Relaxed structures: AlN

In AlN, one Al atom in 27 was replaced by Zn or Pb. All runs used one cell of 54 atoms, in which the atoms and the lattice relaxed.

AlN (F-43m), relaxed in PBEsol+U+D4 (our DFT code):
{"group": "F-43m", "cell": {"a": 4.359}, "sites": [["Al", "4a", 0, 0, 0], ["N", "4d", 0.25, 0.25, 0.75]]}

AlN (F-43m), relaxed in GAM (VASP):
{"group": "F-43m", "cell": {"a": 4.39}, "sites": [["Al", "4a", 0, 0, 0], ["N", "4d", 0.25, 0.25, 0.75]]}

AlN (F-43m), relaxed in HISS (our DFT code):
{"group": "F-43m", "cell": {"a": 4.346}, "sites": [["Al", "4a", 0, 0, 0], ["N", "4d", 0.25, 0.25, 0.75]]}

Zn substituting for Al in AlN (F-43m), 1 in 27, spin-polarized, relaxed in r2SCAN (our DFT code):
{"group": "F-43m", "cell": {"a": 13.134}, "sites": [["Al", "16e", 0.1667, 0.1667, 0.3333], ["Al", "16e", 0.1667, 0.1667, 0.6667], ["Al", "24f", 0, 0, 0.3332], ["Al", "48h", 0.0005, 0.167, 0.833], ["N", "4d", 0.25, 0.25, 0.75], ["N", "16e", 0.0833, 0.0833, 0.4167], ["N", "16e", 0.0881, 0.0881, 0.0881], ["N", "24g", 0.0834, 0.25, 0.25], ["N", "48h", 0.0834, 0.0834, 0.7499], ["Zn", "4a", 0, 0, 0]]}

Zn substituting for Al in AlN (F-43m), 1 in 27, spin-polarized, relaxed in PBEsol (VASP):
{"group": "F-43m", "cell": {"a": 13.155}, "sites": [["Al", "16e", 0.1666, 0.1666, 0.3334], ["Al", "16e", 0.1667, 0.1667, 0.6667], ["Al", "24f", 0, 0, 0.3332], ["Al", "48h", 0.0005, 0.167, 0.833], ["N", "4d", 0.25, 0.25, 0.75], ["N", "16e", 0.0833, 0.0833, 0.4167], ["N", "16e", 0.0878, 0.0878, 0.0878], ["N", "24g", 0.0834, 0.25, 0.25], ["N", "48h", 0.0834, 0.0834, 0.7499], ["Zn", "4a", 0, 0, 0]]}

Zn substituting for Al in AlN (F-43m), 1 in 27, spin-polarized, relaxed in PBEsol+U+D4 (our DFT code):
{"group": "F-43m", "cell": {"a": 13.102}, "sites": [["Al", "16e", 0.1666, 0.1666, 0.3334], ["Al", "16e", 0.1667, 0.1667, 0.6667], ["Al", "24f", 0, 0, 0.3332], ["Al", "48h", 0.0004, 0.167, 0.833], ["N", "4d", 0.25, 0.25, 0.75], ["N", "16e", 0.0833, 0.0833, 0.4167], ["N", "16e", 0.0883, 0.0883, 0.0883], ["N", "24g", 0.0834, 0.25, 0.25], ["N", "48h", 0.0835, 0.0835, 0.7499], ["Zn", "4a", 0, 0, 0]]}

Zn substituting for Al in AlN (F-43m), 1 in 27, spin-polarized, relaxed in GAM (VASP):
{"group": "F-43m", "cell": {"a": 13.209}, "sites": [["Al", "16e", 0.1667, 0.1667, 0.3333], ["Al", "16e", 0.1667, 0.1667, 0.6667], ["Al", "24f", 0, 0, 0.3332], ["Al", "48h", 0.0004, 0.1673, 0.8327], ["N", "4d", 0.25, 0.25, 0.75], ["N", "16e", 0.0834, 0.0834, 0.4166], ["N", "16e", 0.0893, 0.0893, 0.0893], ["N", "24g", 0.0835, 0.25, 0.25], ["N", "48h", 0.0835, 0.0835, 0.7499], ["Zn", "4a", 0, 0, 0]]}

Zn substituting for Al in AlN (F-43m), 1 in 27, spin-polarized, relaxed in r2SCAN+D3(BJ) (our DFT code):
{"group": "F-43m", "cell": {"a": 13.097}, "sites": [["Al", "16e", 0.1667, 0.1667, 0.3333], ["Al", "16e", 0.1667, 0.1667, 0.6667], ["Al", "24f", 0, 0, 0.3332], ["Al", "48h", 0.0005, 0.167, 0.833], ["N", "4d", 0.25, 0.25, 0.75], ["N", "16e", "1/12", "1/12", "5/12"], ["N", "16e", 0.088, 0.088, 0.088], ["N", "24g", 0.0834, 0.25, 0.25], ["N", "48h", 0.0834, 0.0834, 0.7499], ["Zn", "4a", 0, 0, 0]]}
